Relaxed structures from a DFT study of Cd on Ga's site in free-standing monolayer GaSe

They can include metastable forms and reference structures, such as a clean host or a free molecule. Learned potentials proposed many of the starting structures, and made any amorphous part.

A slab (CdGa71Se72, charge +2, net moment 1 μB), relaxed in r2SCAN+rVV10:
144
Lattice="22.5035 0 0 -11.2517 19.4886 0 0 0 21" pbc="T T F"
Se -3.755 8.66 8.032
Se 3.755 8.66 8.032
Se 7.496 8.664 8.046
Se 15.007 8.664 8.049
Se -5.629 11.906 8.03
Se 5.629 11.906 8.032
Se -1.874 18.409 8.029
Se 1.874 18.409 8.03
Se 3.76 2.172 8.085
Se 7.497 2.165 8.057
Se 11.251 2.159 8.05
Se 15.006 2.165 8.059
Se 18.742 2.171 8.087
Se -0.001 2.296 8.137
Se -1.882 5.411 8.085
Se 1.881 5.411 8.084
Se 5.624 5.41 8.057
Se 9.37 5.41 8.082
Se 13.132 5.41 8.084
Se 16.879 5.41 8.059
Se -0.001 8.644 8.073
Se 11.251 8.668 8.08
Se -1.883 11.905 8.08
Se 1.882 11.905 8.083
Se 9.378 11.912 8.055
Se 13.125 11.912 8.056
Se 11.251 15.145 8.084
Se -7.506 15.153 8.081
Se -3.765 15.166 8.069
Se 0 15.166 8.079
Se 3.765 15.166 8.072
Se 7.506 15.153 8.083
Se -9.264 18.34 8.134
Se 9.262 18.341 8.136
Se -5.624 18.412 8.081
Se 5.624 18.412 8.084
Ga 0 0 8.488
Ga 7.529 0.002 9.221
Ga 14.974 0.003 9.223
Ga 9.379 3.232 9.212
Ga 13.124 3.232 9.213
Ga 5.652 3.264 9.242
Ga 16.851 3.263 9.244
Ga 0 6.49 9.249
Ga 3.768 6.517 9.223
Ga 7.488 6.508 9.212
Ga 11.251 6.497 9.205
Ga 15.015 6.507 9.213
Ga 18.736 6.518 9.224
Ga -5.619 9.748 9.206
Ga -1.888 9.725 9.212
Ga 1.887 9.724 9.211
Ga 5.62 9.747 9.205
Ga 9.36 9.749 9.212
Ga 13.141 9.749 9.212
Ga -3.774 12.993 9.21
Ga -0.002 12.993 9.203
Ga 3.774 12.992 9.211
Ga 7.492 12.966 9.222
Ga 11.251 12.961 9.241
Ga 15.013 12.966 9.221
Ga -5.631 16.243 9.246
Ga 5.631 16.243 9.248
Ga -1.887 16.26 9.21
Ga 1.885 16.26 9.211
Ga -0.001 19.479 9.205
Ga 3.847 0.061 9.309
Ga 18.656 0.061 9.313
Ga 1.977 3.301 9.312
Ga 20.526 3.301 9.313
Ga 9.382 16.126 9.311
Ga 13.122 16.125 9.309
Ga 9.378 3.233 11.647
Ga 13.124 3.233 11.648
Ga 7.489 6.507 11.647
Ga 11.251 6.497 11.647
Ga 15.014 6.506 11.648
Ga -5.619 9.749 11.637
Ga -1.889 9.731 11.647
Ga 1.888 9.729 11.647
Ga 5.62 9.747 11.637
Ga 9.362 9.749 11.647
Ga 13.14 9.749 11.647
Ga -3.77 12.989 11.646
Ga -0.002 12.993 11.645
Ga 3.769 12.989 11.647
Ga -1.882 16.258 11.645
Ga 1.88 16.258 11.647
Ga -0.001 19.478 11.637
Ga 3.83 0.006 11.737
Ga 7.546 -0.001 11.651
Ga 14.957 -0.001 11.654
Ga 18.673 0.007 11.74
Ga 1.921 3.313 11.74
Ga 5.638 3.255 11.679
Ga 16.865 3.255 11.681
Ga 20.582 3.313 11.741
Ga -3.773 6.535 11.654
Ga 0 6.503 11.681
Ga 3.773 6.534 11.653
Ga -7.479 12.954 11.651
Ga 7.48 12.953 11.652
Ga 11.251 12.977 11.678
Ga -5.619 16.236 11.677
Ga 5.619 16.237 11.68
Ga 9.343 16.168 11.739
Ga 13.16 16.168 11.736
Cd -0.001 0.001 12.54
Se 7.514 2.162 12.818
Se 11.251 2.156 12.8
Se 14.989 2.163 12.82
Se 5.631 5.426 12.82
Se 9.373 5.412 12.773
Se 13.129 5.412 12.773
Se 16.872 5.426 12.821
Se -1.915 5.49 12.845
Se 1.914 5.489 12.844
Se -3.764 8.681 12.825
Se -0.001 8.678 12.805
Se 3.764 8.681 12.823
Se 7.494 8.666 12.803
Se 11.251 8.665 12.775
Se 15.009 8.666 12.802
Se -5.616 11.889 12.823
Se -1.879 11.908 12.772
Se 1.878 11.908 12.77
Se 5.616 11.888 12.823
Se 9.368 11.898 12.82
Se 13.135 11.899 12.818
Se -7.455 15.086 12.841
Se -3.737 15.15 12.804
Se 3.735 15.149 12.804
Se 7.455 15.085 12.842
Se -0.001 15.162 12.772
Se -5.541 18.401 12.841
Se -1.853 18.407 12.824
Se 1.851 18.407 12.825
Se 5.54 18.401 12.844
Se 3.774 2.178 12.877
Se 18.73 2.178 12.879
Se 11.252 15.131 12.876
Se 0 2.484 12.971
Se -9.101 18.246 12.966
Se 9.101 18.246 12.97

A slab (CdGa71Se72, net moment 1 μB), relaxed in r2SCAN+rVV10:
144
Lattice="22.5035 0 0 -11.2517 19.4886 0 0 0 21" pbc="T T F"
Se 0 2.216 8.144
Se 3.748 2.164 8.124
Se 7.5 2.167 8.087
Se 11.252 2.167 8.079
Se 15.004 2.167 8.088
Se 18.756 2.164 8.127
Se -1.877 5.418 8.1
Se 1.878 5.419 8.101
Se 5.627 5.412 8.087
Se 9.377 5.414 8.079
Se 13.127 5.414 8.079
Se 16.878 5.412 8.088
Se -3.75 8.664 8.077
Se 0 8.658 8.09
Se 3.751 8.664 8.076
Se 7.503 8.661 8.079
Se 11.252 8.661 8.079
Se 15.001 8.661 8.079
Se -5.623 11.908 8.076
Se -1.874 11.91 8.079
Se 1.875 11.91 8.08
Se 5.624 11.908 8.076
Se 9.379 11.91 8.087
Se 13.125 11.91 8.087
Se -7.498 15.153 8.099
Se -3.752 15.159 8.089
Se 0.001 15.157 8.079
Se 3.754 15.159 8.09
Se 7.498 15.154 8.1
Se 11.252 15.161 8.124
Se -9.332 18.38 8.139
Se -5.62 18.406 8.099
Se -1.872 18.405 8.076
Se 1.874 18.405 8.076
Se 5.621 18.406 8.1
Se 9.333 18.381 8.142
Ga 0.001 0 9.122
Ga 7.516 0.002 9.247
Ga 11.252 0.001 9.237
Ga 14.989 0.002 9.248
Ga 9.379 3.25 9.242
Ga 13.126 3.251 9.242
Ga -3.759 6.507 9.249
Ga 3.76 6.507 9.248
Ga 7.504 6.497 9.242
Ga 11.252 6.496 9.24
Ga 15 6.497 9.242
Ga -5.626 9.744 9.237
Ga -1.877 9.746 9.242
Ga 1.878 9.746 9.242
Ga 5.627 9.744 9.237
Ga 9.378 9.742 9.242
Ga 13.126 9.741 9.242
Ga -7.496 12.98 9.247
Ga -3.75 12.989 9.241
Ga 0 12.992 9.24
Ga 3.751 12.99 9.242
Ga 7.496 12.98 9.248
Ga -1.872 16.242 9.241
Ga 1.873 16.242 9.242
Ga 3.792 0.009 9.301
Ga 18.711 0.009 9.304
Ga 1.905 3.28 9.303
Ga 5.637 3.254 9.261
Ga 16.867 3.254 9.262
Ga 20.6 3.281 9.305
Ga 0 6.5 9.264
Ga 11.252 12.98 9.261
Ga -5.622 16.238 9.262
Ga 5.623 16.239 9.263
Ga 9.364 16.2 9.302
Ga 13.141 16.201 9.301
Ga 7.529 0 11.677
Ga 11.252 0.001 11.668
Ga 14.976 0 11.679
Ga -1.877 3.295 11.736
Ga 1.878 3.295 11.734
Ga 5.63 3.25 11.692
Ga 9.379 3.251 11.673
Ga 13.125 3.251 11.674
Ga 16.874 3.25 11.693
Ga -3.763 6.52 11.68
Ga 0 6.51 11.697
Ga 3.764 6.52 11.679
Ga 7.505 6.496 11.673
Ga 11.252 6.496 11.671
Ga 14.999 6.497 11.674
Ga -5.626 9.744 11.668
Ga -1.878 9.75 11.674
Ga 1.879 9.75 11.674
Ga 5.627 9.744 11.668
Ga 9.379 9.741 11.673
Ga 13.126 9.741 11.673
Ga -7.487 12.969 11.677
Ga -3.747 12.987 11.673
Ga 0 12.992 11.671
Ga 3.748 12.987 11.674
Ga 7.487 12.969 11.678
Ga 11.252 12.988 11.692
Ga -9.336 16.215 11.733
Ga -5.614 16.234 11.695
Ga -1.869 16.241 11.673
Ga 1.87 16.241 11.673
Ga 5.614 16.234 11.696
Ga 9.337 16.216 11.734
Ga -7.459 19.467 11.733
Ga 7.46 19.467 11.735
Cd 0.002 -0.002 11.79
Se 7.512 2.166 12.839
Se 11.252 2.165 12.83
Se 14.992 2.166 12.84
Se 5.632 5.422 12.839
Se 9.38 5.415 12.834
Se 13.125 5.415 12.834
Se 16.872 5.423 12.84
Se -3.757 8.678 12.837
Se 0 8.681 12.837
Se 3.758 8.678 12.837
Se 7.502 8.662 12.83
Se 11.252 8.659 12.833
Se 15.002 8.662 12.83
Se -5.615 11.896 12.836
Se -1.872 11.912 12.833
Se 1.873 11.912 12.833
Se 5.616 11.895 12.837
Se 9.372 11.901 12.839
Se 13.132 11.901 12.838
Se -3.734 15.149 12.836
Se 3.735 15.148 12.837
Se 0 15.155 12.833
Se -1.857 18.404 12.836
Se 1.858 18.404 12.837
Se 3.759 2.17 12.856
Se 18.745 2.17 12.857
Se 0.001 2.343 12.924
Se -1.9 5.472 12.861
Se 1.901 5.472 12.859
Se -7.463 15.107 12.858
Se 7.463 15.107 12.859
Se 11.252 15.149 12.856
Se -9.219 18.315 12.924
Se 9.222 18.317 12.924
Se -5.562 18.398 12.857
Se 5.563 18.398 12.86

A slab (CdGa71Se72, net moment 1 μB), relaxed in HSE06:
144
Lattice="22.6561 0 0 -11.328 19.6207 0 0 0 21" pbc="T T F"
Se 0 2.229 8.138
Se 3.773 2.178 8.114
Se 7.55 2.182 8.075
Se 11.328 2.182 8.066
Se 15.106 2.182 8.075
Se 18.883 2.178 8.114
Se 5.665 5.448 8.075
Se 16.992 5.448 8.076
Se -1.89 5.453 8.091
Se 1.89 5.453 8.09
Se 9.441 5.45 8.066
Se 13.216 5.45 8.066
Se -3.776 8.722 8.063
Se 0 8.717 8.077
Se 3.777 8.722 8.063
Se 7.554 8.719 8.066
Se 11.328 8.72 8.066
Se 15.103 8.719 8.066
Se -5.662 11.989 8.063
Se -1.888 11.99 8.067
Se 1.888 11.99 8.067
Se 5.663 11.989 8.063
Se 9.443 11.991 8.075
Se 13.214 11.991 8.075
Se -7.55 15.257 8.09
Se -3.779 15.262 8.077
Se 0 15.26 8.066
Se 3.78 15.262 8.077
Se 7.551 15.257 8.09
Se 11.328 15.264 8.114
Se -9.397 18.506 8.137
Se -5.66 18.531 8.09
Se -1.886 18.53 8.063
Se 1.886 18.53 8.063
Se 5.661 18.531 8.09
Se 9.398 18.506 8.137
Ga 0 0 9.101
Ga 7.567 0.002 9.229
Ga 11.328 0.001 9.217
Ga 15.09 0.002 9.229
Ga 5.675 3.276 9.244
Ga 9.442 3.272 9.222
Ga 13.214 3.272 9.222
Ga 16.982 3.276 9.244
Ga 0 6.545 9.246
Ga 7.555 6.541 9.222
Ga 11.328 6.54 9.219
Ga 15.101 6.541 9.222
Ga -3.785 6.551 9.229
Ga 3.785 6.551 9.229
Ga -5.665 9.81 9.217
Ga -1.89 9.812 9.222
Ga 1.891 9.812 9.222
Ga 5.665 9.81 9.217
Ga 9.441 9.807 9.222
Ga 13.215 9.807 9.222
Ga -7.546 13.067 9.229
Ga -3.776 13.077 9.222
Ga 0 13.08 9.22
Ga 3.777 13.078 9.222
Ga 7.547 13.067 9.229
Ga 11.328 13.068 9.244
Ga -5.66 16.348 9.245
Ga 5.661 16.348 9.245
Ga -1.885 16.352 9.222
Ga 1.886 16.352 9.222
Ga 3.82 0.012 9.289
Ga 18.837 0.012 9.289
Ga 1.921 3.302 9.29
Ga 20.736 3.302 9.29
Ga 9.429 16.307 9.289
Ga 13.228 16.307 9.289
Ga 7.581 -0.001 11.684
Ga 11.329 0.001 11.672
Ga 15.076 -0.001 11.684
Ga -1.893 3.32 11.745
Ga 1.894 3.32 11.745
Ga 5.668 3.272 11.7
Ga 9.443 3.273 11.678
Ga 13.214 3.273 11.678
Ga 16.989 3.272 11.7
Ga 7.556 6.541 11.678
Ga 11.328 6.54 11.676
Ga 15.1 6.541 11.679
Ga -3.789 6.565 11.684
Ga 0 6.555 11.704
Ga 3.79 6.565 11.684
Ga -5.664 9.81 11.673
Ga -1.891 9.816 11.679
Ga 1.892 9.816 11.679
Ga 5.665 9.81 11.673
Ga 9.442 9.807 11.678
Ga 13.215 9.807 11.678
Ga -7.537 13.056 11.684
Ga -3.772 13.075 11.678
Ga 0 13.08 11.675
Ga 3.773 13.075 11.678
Ga 7.537 13.056 11.684
Ga 11.328 13.076 11.7
Ga -9.399 16.321 11.744
Ga -5.651 16.343 11.703
Ga 5.651 16.343 11.703
Ga 9.4 16.321 11.744
Ga -1.881 16.351 11.678
Ga 1.882 16.351 11.678
Ga -7.505 19.6 11.744
Ga 7.507 19.6 11.744
Cd 0.001 -0.001 11.877
Se 7.564 2.181 12.838
Se 11.328 2.18 12.828
Se 15.093 2.181 12.838
Se 5.671 5.46 12.838
Se 9.443 5.452 12.831
Se 13.213 5.452 12.831
Se 16.986 5.46 12.838
Se -3.783 8.738 12.836
Se 0 8.741 12.837
Se 3.784 8.738 12.836
Se 7.552 8.72 12.828
Se 11.328 8.717 12.831
Se 15.104 8.72 12.828
Se -5.652 11.975 12.836
Se -1.884 11.992 12.831
Se 1.885 11.992 12.831
Se 5.653 11.975 12.836
Se 9.435 11.98 12.838
Se 13.222 11.98 12.838
Se -3.758 15.25 12.836
Se 0 15.257 12.831
Se 3.759 15.25 12.836
Se -1.869 18.528 12.836
Se 1.87 18.528 12.836
Se 3.786 2.186 12.861
Se 18.87 2.186 12.861
Se 0 2.378 12.937
Se -1.914 5.512 12.86
Se 1.915 5.512 12.86
Se -7.511 15.207 12.86
Se 7.512 15.207 12.859
Se 11.328 15.249 12.861
Se -9.267 18.431 12.937
Se 9.268 18.431 12.937
Se -5.597 18.522 12.86
Se 5.598 18.522 12.86

A slab (CdGa71Se72, charge -1), relaxed in r2SCAN+rVV10:
144
Lattice="22.5035 0 0 -11.2517 19.4886 0 0 0 21" pbc="T T F"
Se 0.001 2.19 7.989
Se -3.748 8.661 8.046
Se 3.75 8.661 8.046
Se -5.625 11.912 8.046
Se 5.627 11.912 8.046
Se -9.355 18.394 7.986
Se -1.876 18.406 8.045
Se 1.878 18.406 8.046
Se 9.357 18.395 7.989
Se 3.73 2.153 8.118
Se 7.493 2.167 8.054
Se 11.253 2.166 8.052
Se 15.012 2.167 8.054
Se 18.776 2.153 8.118
Se -1.874 5.403 8.086
Se 1.876 5.403 8.086
Se 5.623 5.406 8.054
Se 9.376 5.413 8.051
Se 13.129 5.413 8.05
Se 16.882 5.406 8.054
Se 0.001 8.659 8.054
Se 7.503 8.662 8.053
Se 11.253 8.663 8.05
Se 15.003 8.661 8.052
Se -1.875 11.909 8.051
Se 1.877 11.909 8.051
Se 9.382 11.917 8.054
Se 13.123 11.917 8.054
Se -7.51 15.164 8.085
Se -3.752 15.159 8.052
Se 0.001 15.159 8.051
Se 3.754 15.16 8.053
Se 7.511 15.164 8.085
Se 11.253 15.183 8.117
Se -5.635 18.412 8.085
Se 5.636 18.412 8.085
Ga 0.001 0.001 9.198
Ga 7.502 0.001 9.216
Ga 15.004 0.001 9.217
Ga 5.616 3.242 9.23
Ga 9.37 3.245 9.209
Ga 13.135 3.245 9.209
Ga 16.89 3.242 9.231
Ga -3.75 6.496 9.217
Ga 0.001 6.495 9.23
Ga 3.752 6.496 9.217
Ga 7.495 6.492 9.209
Ga 11.253 6.497 9.207
Ga 15.01 6.492 9.209
Ga -5.621 9.747 9.205
Ga -1.874 9.741 9.209
Ga 1.876 9.741 9.209
Ga 5.623 9.747 9.205
Ga 9.378 9.753 9.209
Ga 13.127 9.752 9.209
Ga -7.501 12.993 9.216
Ga -3.752 12.994 9.208
Ga 0.001 12.993 9.207
Ga 3.754 12.995 9.209
Ga 7.503 12.993 9.216
Ga 11.253 13.005 9.23
Ga -5.626 16.241 9.228
Ga -1.877 16.242 9.208
Ga 1.879 16.242 9.209
Ga 5.628 16.242 9.229
Ga 0.001 19.484 9.204
Ga -1.821 3.223 9.259
Ga 1.823 3.223 9.258
Ga -9.371 16.301 9.256
Ga 9.373 16.299 9.257
Ga -7.55 19.455 9.257
Ga 7.55 19.456 9.258
Ga 7.516 -0.001 11.643
Ga 14.99 -0.001 11.644
Ga 9.371 3.246 11.641
Ga 13.134 3.246 11.641
Ga -3.755 6.509 11.644
Ga 3.757 6.509 11.644
Ga 7.497 6.492 11.641
Ga 11.253 6.496 11.638
Ga 15.009 6.492 11.641
Ga -5.621 9.747 11.636
Ga -1.874 9.745 11.641
Ga 1.877 9.745 11.641
Ga 5.623 9.747 11.636
Ga 9.379 9.752 11.641
Ga 13.127 9.752 11.641
Ga -7.492 12.982 11.643
Ga -3.75 12.993 11.641
Ga 0.001 12.993 11.638
Ga 3.752 12.992 11.641
Ga 7.494 12.982 11.644
Ga -1.874 16.241 11.641
Ga 1.876 16.241 11.641
Ga 0.001 19.484 11.635
Cd 0.004 -0.002 11.723
Ga -1.808 3.239 11.704
Ga 1.809 3.239 11.703
Ga 5.613 3.241 11.658
Ga 16.893 3.24 11.658
Ga 0.001 6.503 11.66
Ga 11.253 13.009 11.658
Ga -5.619 16.237 11.659
Ga 5.621 16.238 11.66
Ga -9.35 16.302 11.702
Ga 9.352 16.303 11.702
Ga -7.54 19.436 11.702
Ga 7.543 19.436 11.703
Se 3.742 2.16 12.8
Se 7.506 2.165 12.807
Se 11.253 2.165 12.792
Se 14.999 2.165 12.808
Se 18.763 2.161 12.802
Se 5.629 5.417 12.808
Se 9.379 5.414 12.796
Se 13.127 5.415 12.797
Se 16.877 5.418 12.808
Se -1.895 5.452 12.806
Se 1.897 5.451 12.805
Se -3.754 8.674 12.803
Se 0.001 8.678 12.807
Se 3.756 8.674 12.803
Se 7.501 8.662 12.792
Se 11.253 8.66 12.796
Se 15.004 8.663 12.792
Se -5.617 11.9 12.802
Se -1.873 11.911 12.796
Se 1.874 11.911 12.796
Se 5.619 11.9 12.803
Se 9.375 11.907 12.807
Se 13.13 11.907 12.807
Se -7.478 15.121 12.804
Se 7.48 15.121 12.805
Se -3.736 15.15 12.806
Se 0.001 15.156 12.796
Se 3.738 15.15 12.807
Se 11.253 15.169 12.801
Se -5.582 18.405 12.804
Se -1.861 18.404 12.802
Se 1.863 18.404 12.802
Se 5.584 18.405 12.806
Se 0.001 2.329 13.014
Se -9.232 18.323 13.013
Se 9.236 18.325 13.012

A slab (CdGa71Se72, charge -1), relaxed in HSE06:
144
Lattice="22.6561 0 0 -11.328 19.6207 0 0 0 21" pbc="T T F"
Se 0 2.2 7.987
Se 7.543 2.18 8.038
Se 11.328 2.181 8.034
Se 15.114 2.18 8.038
Se 5.66 5.442 8.037
Se 9.439 5.449 8.032
Se 13.218 5.449 8.032
Se 16.996 5.442 8.037
Se -3.774 8.719 8.028
Se 0 8.717 8.035
Se 3.775 8.719 8.028
Se 7.553 8.72 8.033
Se 11.328 8.722 8.032
Se 15.104 8.72 8.033
Se -5.664 11.992 8.028
Se -1.889 11.99 8.031
Se 1.889 11.99 8.031
Se 5.664 11.992 8.028
Se 9.445 11.998 8.037
Se 13.211 11.998 8.037
Se -3.779 15.262 8.036
Se 0 15.261 8.032
Se 3.779 15.262 8.036
Se -9.422 18.521 7.986
Se -1.89 18.53 8.028
Se 1.89 18.53 8.028
Se 9.423 18.521 7.987
Se 3.754 2.167 8.103
Se 18.903 2.167 8.103
Se -1.887 5.439 8.068
Se 1.887 5.439 8.068
Se -7.561 15.267 8.068
Se 7.561 15.267 8.068
Se 11.328 15.286 8.102
Se -5.674 18.535 8.069
Se 5.674 18.536 8.068
Ga 0 0 9.212
Ga 7.551 0 9.193
Ga 15.105 0 9.193
Ga -1.836 3.247 9.239
Ga 1.836 3.247 9.239
Ga 5.653 3.263 9.208
Ga 9.433 3.267 9.184
Ga 13.223 3.267 9.184
Ga 17.004 3.264 9.207
Ga -3.776 6.54 9.192
Ga 0 6.538 9.206
Ga 3.776 6.54 9.192
Ga 7.546 6.536 9.184
Ga 11.328 6.54 9.182
Ga 15.111 6.536 9.184
Ga -5.66 9.813 9.179
Ga -1.888 9.807 9.183
Ga 1.888 9.807 9.183
Ga 5.66 9.813 9.179
Ga 9.441 9.818 9.184
Ga 13.216 9.818 9.184
Ga -7.552 13.081 9.192
Ga -3.778 13.082 9.183
Ga 0 13.08 9.181
Ga 3.779 13.082 9.183
Ga 7.552 13.081 9.192
Ga 11.328 13.093 9.208
Ga -9.434 16.408 9.238
Ga -5.665 16.352 9.206
Ga -1.89 16.352 9.184
Ga 1.891 16.352 9.183
Ga 5.666 16.352 9.206
Ga 9.435 16.407 9.238
Ga -7.598 19.587 9.238
Ga 0 19.616 9.179
Ga 7.598 19.588 9.239
Ga 9.434 3.268 11.641
Ga 13.222 3.268 11.64
Ga 7.547 6.536 11.64
Ga 11.328 6.54 11.637
Ga 15.109 6.536 11.64
Ga -3.781 6.554 11.644
Ga 3.781 6.554 11.644
Ga -5.66 9.813 11.635
Ga -1.888 9.811 11.64
Ga 1.889 9.811 11.64
Ga 5.66 9.813 11.635
Ga 9.441 9.817 11.64
Ga 13.215 9.817 11.64
Ga -7.542 13.069 11.645
Ga -3.775 13.079 11.64
Ga 0 13.08 11.637
Ga 3.775 13.08 11.64
Ga 7.543 13.069 11.645
Ga -1.887 16.35 11.641
Ga 1.887 16.35 11.64
Ga -3.761 19.618 11.645
Ga 0 19.616 11.635
Ga 3.762 19.618 11.645
Ga -1.825 3.267 11.709
Ga 1.825 3.267 11.709
Ga 5.65 3.262 11.66
Ga 17.006 3.262 11.66
Ga 0 6.548 11.662
Ga 11.328 13.097 11.66
Ga -5.656 16.346 11.662
Ga 5.657 16.347 11.662
Ga -9.41 16.405 11.708
Ga 9.411 16.406 11.708
Ga -7.584 19.568 11.708
Ga 7.585 19.568 11.708
Cd 0.003 0 11.768
Se 3.769 2.176 12.8
Se 7.557 2.18 12.801
Se 11.328 2.179 12.785
Se 15.099 2.18 12.801
Se 18.887 2.176 12.8
Se -1.909 5.493 12.803
Se 1.91 5.493 12.803
Se 5.666 5.455 12.801
Se 9.442 5.451 12.789
Se 13.215 5.451 12.789
Se 16.99 5.455 12.801
Se -3.781 8.734 12.796
Se 0 8.739 12.8
Se 3.781 8.734 12.796
Se 7.551 8.721 12.785
Se 11.328 8.719 12.789
Se 15.105 8.721 12.785
Se -5.654 11.979 12.796
Se -1.885 11.992 12.789
Se 1.886 11.992 12.789
Se 5.655 11.979 12.796
Se 9.437 11.986 12.801
Se 13.219 11.986 12.801
Se -7.525 15.22 12.803
Se 7.526 15.221 12.803
Se -3.759 15.251 12.8
Se 0 15.258 12.789
Se 3.76 15.251 12.8
Se 11.328 15.269 12.8
Se -5.615 18.527 12.803
Se -1.873 18.528 12.796
Se 1.874 18.528 12.796
Se 5.616 18.528 12.804
Se 0 2.361 13.014
Se -9.282 18.439 13.014
Se 9.284 18.44 13.012

A slab (CdGa71Se72, charge -2, net moment 1 μB), relaxed in r2SCAN+rVV10:
144
Lattice="22.5035 0 0 -11.2517 19.4886 0 0 0 21" pbc="T T F"
Se -0.002 2.185 7.984
Se 7.489 2.164 8.049
Se 11.25 2.165 8.05
Se 15.011 2.164 8.049
Se 5.619 5.404 8.049
Se 9.374 5.412 8.044
Se 13.126 5.412 8.044
Se 16.881 5.404 8.048
Se -3.751 8.657 8.04
Se 3.748 8.657 8.041
Se 11.25 8.661 8.044
Se -5.63 11.911 8.04
Se -1.878 11.908 8.046
Se 1.875 11.908 8.046
Se 5.627 11.911 8.041
Se 9.38 11.917 8.05
Se 13.121 11.918 8.049
Se -0.001 15.158 8.046
Se -9.36 18.394 7.984
Se -1.88 18.406 8.04
Se 1.877 18.406 8.041
Se 9.357 18.395 7.985
Se 3.725 2.151 8.118
Se 18.775 2.151 8.119
Se -1.877 5.399 8.083
Se 1.874 5.399 8.083
Se -0.002 8.656 8.052
Se 7.5 8.66 8.05
Se 15 8.66 8.05
Se -7.514 15.163 8.082
Se -3.756 15.159 8.052
Se 3.753 15.159 8.051
Se 7.511 15.163 8.083
Se 11.25 15.183 8.118
Se -5.639 18.411 8.081
Se 5.636 18.411 8.082
Ga -0.002 -0.001 9.192
Ga 7.499 0 9.209
Ga 15.002 0 9.21
Ga 5.614 3.241 9.229
Ga 9.366 3.245 9.205
Ga 13.134 3.244 9.205
Ga 16.886 3.242 9.229
Ga -0.001 6.491 9.227
Ga 3.75 6.494 9.21
Ga 7.493 6.489 9.205
Ga 11.25 6.495 9.198
Ga 15.007 6.488 9.205
Ga 18.75 6.494 9.21
Ga -5.623 9.746 9.2
Ga -1.878 9.74 9.205
Ga 1.875 9.74 9.205
Ga 5.62 9.746 9.2
Ga 9.377 9.752 9.206
Ga 13.123 9.752 9.205
Ga -3.756 12.992 9.205
Ga -0.002 12.991 9.2
Ga 3.753 12.992 9.205
Ga 7.501 12.991 9.21
Ga 11.25 13.002 9.229
Ga 14.999 12.991 9.209
Ga -5.631 16.242 9.226
Ga -1.879 16.243 9.205
Ga 1.876 16.242 9.205
Ga 5.628 16.241 9.227
Ga -0.002 19.482 9.2
Ga -1.821 3.221 9.257
Ga 1.817 3.221 9.257
Ga -9.372 16.3 9.256
Ga 9.37 16.3 9.256
Ga -7.553 19.452 9.256
Ga 7.55 19.453 9.256
Ga 7.513 -0.001 11.638
Ga 14.987 -0.001 11.639
Ga 9.37 3.243 11.639
Ga 13.131 3.243 11.64
Ga 3.756 6.507 11.639
Ga 7.494 6.493 11.64
Ga 11.25 6.495 11.631
Ga 15.007 6.492 11.639
Ga 18.744 6.507 11.639
Ga -5.626 9.744 11.633
Ga -1.876 9.742 11.64
Ga 1.873 9.742 11.64
Ga 5.623 9.744 11.634
Ga 9.374 9.75 11.64
Ga 13.126 9.75 11.639
Ga -7.496 12.98 11.638
Ga -3.753 12.992 11.64
Ga -0.002 12.991 11.633
Ga 3.75 12.993 11.64
Ga 7.493 12.98 11.639
Ga -1.878 16.24 11.64
Ga 1.875 16.239 11.64
Ga -0.002 19.486 11.634
Cd -0.002 0 11.717
Ga -1.811 3.235 11.705
Ga 1.807 3.235 11.705
Ga 5.608 3.238 11.659
Ga 16.892 3.238 11.66
Ga -0.001 6.502 11.66
Ga 11.25 13.01 11.659
Ga -5.622 16.236 11.659
Ga 5.618 16.236 11.66
Ga -9.356 16.302 11.704
Ga 9.352 16.302 11.704
Ga -7.545 19.436 11.704
Ga 7.542 19.436 11.704
Se 3.739 2.158 12.803
Se 7.503 2.163 12.805
Se 11.25 2.163 12.793
Se 14.997 2.163 12.806
Se 18.761 2.159 12.804
Se -1.899 5.449 12.802
Se 1.896 5.449 12.802
Se 5.625 5.416 12.805
Se 9.377 5.414 12.792
Se 13.123 5.413 12.792
Se 16.875 5.416 12.806
Se -3.758 8.672 12.799
Se -0.002 8.676 12.807
Se 3.754 8.672 12.8
Se 7.499 8.661 12.793
Se 11.25 8.658 12.792
Se 15.001 8.661 12.792
Se -5.621 11.898 12.799
Se -1.875 11.91 12.793
Se 1.871 11.91 12.793
Se 5.617 11.898 12.8
Se 9.373 11.906 12.806
Se 13.128 11.906 12.805
Se -7.482 15.119 12.801
Se -3.739 15.149 12.806
Se 3.736 15.149 12.807
Se 7.479 15.119 12.802
Se -0.002 15.154 12.793
Se 11.25 15.168 12.804
Se -5.585 18.406 12.802
Se -1.865 18.404 12.799
Se 1.861 18.404 12.799
Se 5.582 18.406 12.802
Se -0.002 2.326 13.016
Se -9.238 18.324 13.014
Se 9.235 18.324 13.014
